Relaxed surfaces of Mn2Sb2O7 (Fd-3m)

Miller indices refer to the conventional cell with roughly a = 10.2 Å. A slab's termination, or an adsorbate's site, needn't be the most stable one. Unless it was free, the lattice is the bulk crystal's, which may come from another functional.

A (100) slab (16 Mn, 56 O and 16 Sb atoms), relaxed in r2SCAN+U:
88
Lattice="7.1868 0 0 0 7.1868 0 0 0 34.6074" pbc="T T F"
Sb 0.076 0.049 7.189
O 6.155 1.508 7.86
O 6.114 5.833 7.865
Mn 3.296 3.83 8.439
O 3.444 1.934 8.693
O 1.562 4.15 8.73
O 1.131 0.02 8.779
O 3.554 5.656 8.863
O 5.184 3.702 8.958
Sb 5.281 1.841 9.533
Sb 5.399 5.519 9.62
Mn 1.77 5.64 9.876
Mn 1.815 1.546 9.967
O 5.451 0.097 10.377
O 6.971 2.274 10.63
O 7.051 5.132 10.747
O 4.201 2.08 11.193
O 1.99 7.004 11.232
O 4.378 5.128 11.288
O 2.032 3.65 11.436
Sb 0.152 3.599 12.055
Sb 3.803 3.596 12.328
Mn 3.898 7.148 12.299
Mn 0.156 7.117 12.437
O 5.642 3.529 13.067
O 0.625 2.065 13.229
O 0.547 5.054 13.35
O 5.565 7.165 13.575
O 3.438 2.182 13.66
O 3.443 4.965 13.697
O 1.969 7.158 14.039
Sb 1.853 1.788 14.742
Mn 5.427 1.815 14.811
Mn 5.468 5.344 14.819
Sb 1.859 5.359 14.781
O 1.682 3.566 15.527
O 0.287 1.384 15.866
O 0.309 5.753 15.937
O 5.404 3.586 16.079
O 3.176 1.479 16.159
O 3.161 5.665 16.214
O 5.318 7.163 16.526
Sb 7.147 0.007 17.237
Mn 0.015 3.616 17.292
Mn 3.608 3.577 17.328
Sb 3.554 7.185 17.384
O 1.724 0.03 18.095
O 6.754 1.528 18.407
O 1.81 3.606 18.542
O 6.769 5.714 18.462
O 3.902 1.44 18.684
O 3.881 5.808 18.755
O 5.275 3.626 19.094
Mn 1.874 1.848 19.802
Sb 5.452 1.834 19.84
Mn 1.833 5.377 19.81
Sb 5.446 5.405 19.879
O 5.563 0.034 20.582
O 7.036 2.228 20.924
O 1.971 0.027 21.046
O 7.032 5.011 20.961
O 4.14 2.138 21.272
O 4.218 5.128 21.392
O 2.049 3.663 21.554
Mn 3.749 0.075 22.184
Mn 0.304 0.045 22.321
Sb 0.209 3.596 22.293
Sb 3.745 3.593 22.566
O 5.625 3.542 23.185
O 0.785 2.064 23.333
O 5.583 0.188 23.389
O 0.608 5.112 23.428
O 3.457 2.06 23.874
O 3.378 4.918 23.991
O 1.858 7.095 24.244
Mn 5.363 1.552 24.745
Mn 5.409 5.647 24.653
Sb 1.806 1.673 25.001
Sb 1.687 5.351 25.088
O 1.59 3.49 25.663
O 7.147 1.536 25.757
O 4.723 7.172 25.842
O 5.155 3.042 25.891
O 7.038 5.259 25.928
Mn 6.889 3.363 26.182
O 2.521 1.36 26.756
O 2.561 5.684 26.762
Sb 3.669 7.143 27.432

A (100) slab (16 Mn, 56 O and 16 Sb atoms, net moment 0.1 μB), relaxed in r2SCAN+U with the first 56 atoms held:
88
Lattice="7.1868 0 0 0 7.1868 0 0 0 35.8778" pbc="T T F"
O 5.39 0 11.444
Sb 0 0 12.222
Sb 3.593 0 12.222
Mn 0 3.593 12.222
Mn 3.593 3.593 12.222
O 1.797 0 13
O 3.942 1.448 13.492
O 6.839 1.448 13.492
O 1.797 3.593 13.492
O 3.942 5.738 13.492
O 6.839 5.738 13.492
O 5.39 3.593 13.985
Mn 1.797 1.797 14.763
Sb 5.39 1.797 14.763
Mn 1.797 5.39 14.763
Sb 5.39 5.39 14.763
O 5.39 0 15.541
O 1.797 0 16.033
O 3.942 2.145 16.033
O 6.839 2.145 16.033
O 3.942 5.042 16.033
O 6.839 5.042 16.033
O 1.797 3.593 16.526
Mn 0 0 17.304
Mn 3.593 0 17.304
Sb 0 3.593 17.304
Sb 3.593 3.593 17.304
O 5.39 3.593 18.082
O 5.39 0 18.574
O 0.348 2.145 18.574
O 3.245 2.145 18.574
O 0.348 5.042 18.574
O 3.245 5.042 18.574
O 1.797 0 19.067
Sb 1.797 1.797 19.845
Mn 5.39 1.797 19.845
Sb 1.797 5.39 19.845
Mn 5.39 5.39 19.845
O 1.797 3.593 20.623
O 0.348 1.448 21.115
O 3.245 1.448 21.115
O 5.39 3.593 21.115
O 0.348 5.738 21.115
O 3.245 5.738 21.115
O 5.39 0 21.608
Sb 0 0 22.386
Sb 3.593 0 22.386
Mn 0 3.593 22.386
Mn 3.593 3.593 22.386
O 1.797 0 23.164
O 3.942 1.448 23.656
O 6.839 1.448 23.656
O 1.797 3.593 23.656
O 3.942 5.738 23.656
O 6.839 5.738 23.656
O 5.39 3.593 24.148
Mn 6.786 0.052 8.36
O 6.855 5.364 8.534
O 1.492 0.012 8.748
O 6.726 1.927 8.701
O 5.024 0.126 8.887
Sb 1.652 1.971 9.504
Sb 1.568 5.304 9.529
Mn 5.207 1.743 9.897
Mn 5.298 5.356 9.97
O 1.512 3.638 10.683
O 3.346 1.475 10.829
O 5.311 3.445 10.909
O 3.222 5.757 10.863
O 0.47 1.422 11.023
O 0.28 5.74 10.983
Mn 2.01 1.884 24.949
Mn 2.323 4.966 24.876
Sb 5.386 1.814 25.005
Sb 5.458 5.419 25.005
O 5.264 0.028 25.638
O 1.944 0.289 25.942
O 3.769 2.335 26.008
O 3.835 5.033 26.057
O 1.691 3.769 26.189
O 6.687 2.221 26.365
O 6.618 5.098 26.474
Sb 3.223 3.68 27.493
Mn 2.525 0.14 27.657
Sb 6.832 3.626 27.725
O 2.567 5.489 28.224
O 2.485 1.972 28.261
O 4.933 3.617 28.344

A (211) slab (24 Mn, 84 O and 24 Sb atoms), relaxed in r2SCAN+U:
132
Lattice="7.1868 0 0 0 17.604 0 0 0 26.7279" pbc="T T F"
O 1.206 13.759 6.981
Sb 2.212 12.119 7.193
O 5.651 14.498 7.268
O 5.635 1.022 7.551
O 0.801 16.713 7.612
Mn 5.598 2.964 7.837
O 6.695 4.513 7.821
Sb 3.461 6.149 7.993
Sb 0.156 14.878 8.141
O 3.19 8.119 8.345
O 3.502 12.841 8.436
O 3.857 3.9 8.532
Mn 7.044 6.135 8.586
O 0.166 7.953 8.694
O 1.248 11.187 8.68
O 3.679 16.852 8.721
Mn 4.531 14.406 8.791
Sb 5.426 0.075 9.21
O 1.893 5.899 9.196
Sb 1.837 17.261 9.212
O 2.289 1.612 9.279
O 5.039 6.414 9.266
Mn 5.017 8.89 9.357
O 5.499 10.893 9.407
O 5.914 15.752 9.4
Mn 1.758 8.832 9.453
O 6.814 13.478 9.547
O 1.54 15.281 9.525
O 5.272 2.022 9.84
O 0.095 0.405 9.944
Sb 7.129 11.661 10.104
Sb 3.518 2.88 10.163
Mn 3.733 11.738 10.31
O 3.216 9.591 10.443
Mn 0.159 2.501 10.535
O 7.007 5.371 10.599
O 4.039 14.062 10.614
O 0.366 9.814 10.688
O 1.891 3.783 10.831
O 4.693 4.064 11.249
Sb 1.673 5.706 11.18
Sb 5.249 5.914 11.24
O 2.153 17.095 11.18
O 5.097 17.351 11.201
O 1.553 12.233 11.333
O 1.298 7.611 11.367
O 5.617 7.884 11.432
Mn 5.722 14.542 11.485
Mn 2.055 14.698 11.458
O 3.432 6.422 11.677
O 6.053 12.278 11.689
O 3.38 1.96 11.946
Mn 0.042 17.554 12.237
Sb 0.02 8.766 12.28
Mn 3.552 8.773 12.346
Sb 3.583 0.063 12.374
O 0.045 15.393 12.413
O 7.147 2.105 12.483
O 3.743 11.356 12.639
O 3.67 15.755 12.835
O 1.327 5.209 13.027
O 5.645 5.56 13.119
O 1.551 9.752 13.12
Mn 5.299 2.99 13.232
O 5.84 9.826 13.211
Sb 1.892 11.719 13.24
Mn 1.705 2.88 13.506
Sb 5.486 11.754 13.498
O 2.247 13.648 13.526
O 2.051 0.307 13.62
O 5.145 13.722 13.617
O 4.92 0.659 13.712
O 0.076 7.718 13.903
O 0.149 12.118 14.099
O 3.554 3.764 14.256
O 3.641 8.078 14.324
Sb 7.177 5.806 14.365
Mn 7.145 14.698 14.392
Mn 3.635 5.92 14.5
Sb 3.613 14.707 14.458
O 6.974 3.908 14.792
O 2.459 11.198 15.05
O 7.025 17.05 15.061
Mn 5.648 8.774 15.281
Mn 2.129 8.93 15.253
O 2.023 15.588 15.306
O 5.147 11.24 15.404
O 4.891 15.861 15.372
O 1.099 1.804 15.49
O 1.503 6.122 15.538
Sb 1.655 17.558 15.498
Sb 5.266 0.162 15.559
O 5.747 6.376 15.559
O 5.485 2.085 15.907
O 3.959 13.658 16.049
O 3.413 0.497 16.14
O 0.443 9.411 16.126
Mn 3.755 3.369 16.204
O 6.809 13.881 16.296
Mn 0.14 11.732 16.429
Sb 7.111 2.988 16.575
Sb 3.536 11.812 16.634
O 3.688 5.464 16.795
O 1.678 3.847 16.898
O 5.133 8.191 17.214
O 3.221 9.994 17.19
O 2.319 7.72 17.342
O 1.906 12.579 17.333
Mn 5.35 14.639 17.285
Mn 1.423 14.581 17.382
O 5.879 4.254 17.458
Sb 1.832 5.793 17.529
Sb 5.429 6.211 17.527
O 1.445 17.058 17.472
O 5.487 17.574 17.543
Mn 0.938 9.069 17.949
O 0.085 6.616 18.02
O 3.76 15.519 18.045
O 4.841 12.286 18.058
O 0.265 1.97 18.207
Mn 3.451 17.337 18.152
O 7.096 10.634 18.304
O 6.783 15.352 18.394
Sb 3.749 8.595 18.598
Sb 7.055 17.322 18.746
O 3.101 1.356 18.916
Mn 2.004 2.903 18.901
O 4.394 6.759 19.127
O 2.042 4.843 19.187
O 2.058 8.978 19.471
Sb 5.805 11.355 19.546
O 4.801 9.713 19.757

A (110) slab (16 Mn, 56 O and 16 Sb atoms, net moment 4 μB), relaxed in r2SCAN+U:
88
Lattice="7.1868 0 0 0 10.1637 0 0 0 28.6536" pbc="T T F"
Sb 3.623 10.022 6.976
O 4.94 8.662 7.311
O 2.148 8.864 7.383
O 1.795 6.034 7.671
O 5.237 5.846 7.77
Mn 3.455 5.318 8.003
O 3.739 0.864 8.712
Sb 5.362 7.504 8.812
Sb 1.741 7.615 8.82
O 7.13 8.236 8.778
O 0.126 4.102 9.134
O 3.272 3.853 9.169
O 0.158 1.545 9.344
Mn 5.586 2.658 9.32
O 3.534 6.968 9.344
Mn 1.524 2.761 9.442
O 5.107 9.004 10.17
O 2.026 9.109 10.164
Sb 3.607 0.055 10.531
O 5.729 6.429 10.482
O 1.362 6.52 10.502
Mn 7.144 10.003 10.651
Sb 7.177 5.158 10.779
O 2.32 1.537 10.949
O 5.034 1.353 11.013
Mn 3.532 5.218 11.04
O 5.662 3.892 11.189
O 1.516 3.994 11.341
O 3.546 9.408 12.343
O 0.043 1.781 12.456
Mn 5.415 7.608 12.479
Mn 1.802 7.684 12.46
O 7.174 8.879 12.461
Sb 1.835 2.545 12.605
Sb 5.412 2.512 12.568
O 3.629 3.312 12.745
O 7.102 5.803 12.651
O 3.579 6.406 12.679
O 5.117 1.08 13.842
O 2.126 1.13 13.882
O 5.809 3.627 14.131
O 1.44 3.691 14.147
Mn 0.019 0.014 14.198
Sb 3.604 10.066 14.213
Sb 7.176 4.984 14.44
Mn 3.575 5.096 14.456
O 4.972 8.709 14.523
O 2.154 8.773 14.507
O 1.467 6.212 14.771
O 5.664 6.162 14.811
O 7.151 8.394 15.908
O 3.678 0.721 16.002
O 0.015 1.324 15.974
Sb 1.758 7.627 16.049
Sb 5.368 7.594 16.086
Mn 5.365 2.526 16.175
Mn 1.792 2.602 16.194
O 3.606 3.797 16.192
O 3.55 6.863 16.198
O 0.048 4.326 16.311
O 2.078 9.075 17.312
O 5.118 8.974 17.465
Mn 0.061 0.136 17.613
O 5.746 6.435 17.64
O 1.273 6.619 17.704
Sb 3.604 0.076 17.875
Mn 3.636 4.921 18.002
Sb 7.173 5.136 18.123
O 5.051 1.347 18.171
O 2.231 1.438 18.151
O 5.673 3.923 18.484
O 1.567 4.027 18.49
Mn 2.07 7.843 19.212
O 0.059 1.886 19.309
O 3.435 6.627 19.31
Mn 5.194 7.74 19.334
O 0.322 8.935 19.485
O 3.467 9.184 19.52
Sb 5.418 2.422 19.842
Sb 1.852 2.533 19.834
O 3.65 3.154 19.876
O 7.041 5.946 19.941
Mn 0.138 0.236 20.651
O 5.543 0.764 20.884
O 1.798 0.952 20.982
O 5.84 3.58 21.342
O 1.446 3.782 21.271
Sb 7.157 4.94 21.678

A (210) slab (24 Mn, 84 O and 24 Sb atoms, net moment 4 μB), relaxed in r2SCAN+U with the first 50 atoms held:
132
Lattice="10.1637 0 0 5.0818 11.3634 0 0 0 27.916" pbc="T T F"
O 11.434 9.439 11.558
Sb 5.082 2.273 11.685
Mn 10.164 2.273 11.685
Mn 7.623 7.954 11.685
Sb 12.705 7.954 11.685
O 3.811 6.47 11.813
O 6.352 5.809 12.033
O 1.763 0.568 12.254
O 5.86 0.568 12.254
O 8.893 0.568 12.254
O 11.434 6.69 12.474
O 8.893 6.03 12.694
Mn 2.541 4.545 12.822
Sb 7.623 4.545 12.822
Mn 5.082 10.227 12.822
Sb 10.164 10.227 12.822
O 6.352 3.061 12.949
O 3.811 2.4 13.17
O 6.352 8.523 13.39
O 9.386 8.523 13.39
O 13.483 8.523 13.39
O 8.893 3.281 13.61
O 1.27 2.621 13.83
Sb 2.541 1.136 13.958
Mn 7.623 1.136 13.958
Mn 5.082 6.818 13.958
Sb 10.164 6.818 13.958
O 8.893 11.015 14.086
O 11.434 10.355 14.306
O 3.811 5.114 14.526
O 6.845 5.114 14.526
O 10.942 5.114 14.526
O 6.352 11.236 14.746
O 13.975 10.575 14.967
Mn 5.082 3.409 15.094
Sb 10.164 3.409 15.094
Mn 7.623 9.091 15.094
Sb 12.705 9.091 15.094
O 11.434 7.606 15.222
O 8.893 6.946 15.442
O 3.319 1.705 15.663
O 6.352 1.705 15.663
O 9.386 1.705 15.663
O 3.811 7.827 15.883
O 6.352 7.166 16.103
Sb 0 0 16.231
Mn 5.082 0 16.231
Mn 2.541 5.682 16.231
Sb 7.623 5.682 16.231
O 8.893 4.197 16.358
Sb 10.407 4.554 7.13
O 11.731 5.999 7.193
O 6.915 3.111 7.575
Mn 5.134 4.133 7.777
O 4.136 8.035 7.872
O 9.187 8.323 7.869
O 11.769 8.847 7.954
O 6.628 9.142 8.048
Sb 10.234 1.16 8.159
O 11.434 3.32 8.197
Sb 12.645 7.214 8.339
O 3.917 2.691 8.357
Mn 10.224 9.661 8.552
O 9.174 4.817 8.672
Mn 7.776 7.812 8.818
O 14.443 10.858 8.846
O 8.747 11.033 8.831
Mn 4.993 1.177 8.855
O 3.772 5.609 8.95
O 11.272 11.188 9.091
Sb 5.111 9.135 9.183
Sb 7.732 3.51 9.257
O 6.369 4.957 9.291
O 8.951 1.982 9.431
Mn 2.581 3.287 9.637
O 1.331 1.199 9.671
O 5.921 7.446 9.957
O 6.269 2.263 10.106
O 11.871 7.034 10.086
O 8.716 7.149 10.236
Sb 5.07 5.748 10.502
Sb 7.621 11.266 10.499
Mn 12.875 11.286 10.522
O 3.687 1.522 10.604
Mn 10.09 5.695 10.617
O 13.855 9.096 10.614
O 6.245 9.904 10.683
O 4.252 3.99 11.049
O 8.412 3.941 11.089
O 11.56 3.877 11.052
O 8.818 10.044 11.404
O 9.213 9.449 16.539
O 11.461 3.609 16.575
O 11.898 9.546 16.806
O 5.861 9.648 16.781
O 6.351 4.536 17.097
Mn 10.301 8.085 17.082
Mn 7.473 1.907 17.327
O 3.788 3.779 17.282
Sb 2.483 2.281 17.438
Sb 5.102 7.965 17.43
O 8.721 0.008 17.581
O 1.052 0.948 17.574
O 11.334 6.485 17.576
O 8.543 6.543 17.836
O 4.318 6.226 18.128
O 3.805 1.147 18.198
O 6.075 0.134 18.356
Mn 10.518 4.808 18.485
Sb 5.065 4.452 18.59
O 13.914 8.673 18.641
Sb 12.548 10.128 18.643
O 6.425 7.972 18.942
O 8.858 2.378 19.034
O 6.183 2.832 18.983
O 1.667 3.014 19.115
Mn 12.498 7.106 19.232
O 11.312 8.794 19.249
Mn 9.765 0.652 19.402
Sb 7.821 6.641 19.608
Mn 7.733 3.644 19.684
Sb 4.814 0.726 19.836
O 6.496 5.218 19.851
Mn 7.263 9.62 19.946
O 5.934 10.827 19.929
O 8.983 5.053 19.992
O 13.364 11.114 20.111
O 4.118 4.084 20.227
O 11.792 5.495 20.168
O 8.675 10.685 20.317
O 8.273 8.076 20.698
Sb 2.287 3.834 20.821
